Relaxed surfaces of Sc3GeN2 (P63/mmc)

Miller indices refer to the conventional cell with roughly a = 3.2 Å, c = 18.8 Å. A slab's termination, or an adsorbate's site, needn't be the most stable one. Unless it was free, the lattice is the bulk crystal's, which may come from another functional.

A (10-10) slab with Sc2 beyond the crystal's formula (Ge8N16Sc26), relaxed in r2SCAN:
50
Lattice="3.2197 0 0 0 18.6887 0 0 0 26.0532" pbc="T T F"
Sc 0 9.541 7.631
Sc 0 18.492 7.631
Ge 0 4.672 7.837
Sc 1.61 2.444 8.319
Sc 1.61 6.9 8.319
N 1.61 10.713 8.446
N 1.61 17.32 8.446
N 0 1.225 9.245
N 0 8.119 9.245
Sc 0 11.928 9.356
Sc 0 16.105 9.356
Ge 1.61 4.672 10.165
Ge 1.61 14.017 10.221
Sc 1.61 9.409 10.277
Sc 1.61 18.624 10.277
Sc 0 2.456 11.094
Sc 0 6.888 11.094
N 0 10.741 11.202
N 0 17.292 11.202
N 1.61 1.315 12.066
N 1.61 8.029 12.066
Sc 1.61 11.885 12.147
Sc 1.61 16.148 12.147
Ge 0 4.672 12.801
Sc 0 0 13.027
Sc 0 9.344 13.027
Ge 0 14.017 13.252
Sc 1.61 2.541 13.906
Sc 1.61 6.804 13.906
N 1.61 10.66 13.987
N 1.61 17.373 13.987
N 0 1.397 14.852
N 0 7.948 14.852
Sc 0 11.801 14.959
Sc 0 16.232 14.959
Sc 1.61 0.065 15.777
Ge 1.61 4.672 15.832
Sc 1.61 9.279 15.777
Ge 1.61 14.017 15.888
Sc 0 2.584 16.697
Sc 0 6.76 16.697
N 0 10.569 16.808
N 0 17.464 16.808
N 1.61 1.369 17.607
N 1.61 7.975 17.607
Sc 1.61 11.789 17.734
Sc 1.61 16.244 17.734
Ge 0 14.017 18.217
Sc 0 0.197 18.423
Sc 0 9.148 18.423

A (10-10) slab with Sc2 beyond the crystal's formula (Ge16N32Sc50), relaxed in r2SCAN:
98
Lattice="6.4393 0 0 0 18.6887 0 0 0 26.0532" pbc="T T F"
Sc 0 9.498 7.627
Sc 3.22 9.467 7.619
Ge 3.22 4.639 7.744
Sc 0 18.329 7.676
Ge 0 4.618 7.811
Sc 1.608 6.855 8.325
Sc 4.831 6.855 8.325
Sc 1.642 2.452 8.415
Sc 4.798 2.452 8.415
N 1.6 10.676 8.437
N 4.839 10.676 8.437
N 1.441 17.257 8.539
N 4.998 17.257 8.539
Sc 3.22 16.298 9.11
N 0 1.208 9.2
N 0 8.082 9.253
N 3.22 8.072 9.257
Sc 3.22 11.841 9.317
Sc 0 11.929 9.345
N 3.22 1.377 9.358
Sc 0 16.024 9.427
Ge 1.61 4.674 10.19
Ge 4.829 4.674 10.19
Ge 1.831 14.024 10.186
Ge 4.608 14.024 10.186
Sc 1.633 18.641 10.243
Sc 4.806 18.641 10.243
Sc 1.607 9.381 10.272
Sc 4.832 9.381 10.272
Sc 0 2.461 11.131
Sc 0 6.875 11.117
Sc 3.22 6.871 11.126
N 3.22 17.342 11.134
Sc 3.22 2.486 11.163
N 0 10.741 11.182
N 3.22 10.704 11.189
N 0 17.288 11.231
N 1.608 1.319 12.087
N 4.831 1.319 12.087
N 1.609 8.019 12.08
N 4.831 8.019 12.08
Sc 1.611 11.875 12.121
Sc 4.828 11.875 12.121
Sc 1.623 16.16 12.115
Sc 4.816 16.16 12.115
Ge 0 4.665 12.813
Ge 3.22 4.684 12.918
Sc 0 0 13.027
Sc 3.22 0 13.027
Sc 0 9.344 13.027
Sc 3.22 9.344 13.027
Ge 3.22 14.004 13.136
Ge 0 14.024 13.241
Sc 1.623 2.529 13.938
Sc 4.816 2.529 13.938
Sc 1.611 6.814 13.932
Sc 4.828 6.814 13.932
N 1.609 10.67 13.973
N 4.831 10.67 13.973
N 1.608 17.37 13.967
N 4.831 17.37 13.967
N 0 1.401 14.823
N 3.22 1.347 14.92
N 0 7.948 14.871
N 3.22 7.985 14.864
Sc 0 11.814 14.936
Sc 3.22 11.818 14.928
Sc 0 16.227 14.922
Sc 3.22 16.203 14.89
Sc 1.633 0.048 15.81
Sc 4.806 0.048 15.81
Sc 1.607 9.308 15.782
Sc 4.832 9.308 15.782
Ge 1.831 4.665 15.867
Ge 4.608 4.665 15.867
Ge 1.61 14.014 15.863
Ge 4.829 14.014 15.863
Sc 0 2.664 16.627
Sc 0 6.76 16.708
Sc 3.22 6.848 16.736
N 3.22 17.311 16.696
N 0 10.607 16.8
N 3.22 10.617 16.796
Sc 3.22 2.39 16.943
N 0 17.481 16.853
N 1.441 1.432 17.514
N 4.998 1.432 17.514
N 1.6 8.013 17.616
N 4.839 8.013 17.616
Sc 1.642 16.236 17.638
Sc 4.798 16.236 17.638
Sc 1.608 11.834 17.728
Sc 4.831 11.834 17.728
Ge 0 14.071 18.243
Ge 3.22 14.05 18.31
Sc 0 0.36 18.377
Sc 0 9.191 18.427
Sc 3.22 9.221 18.434
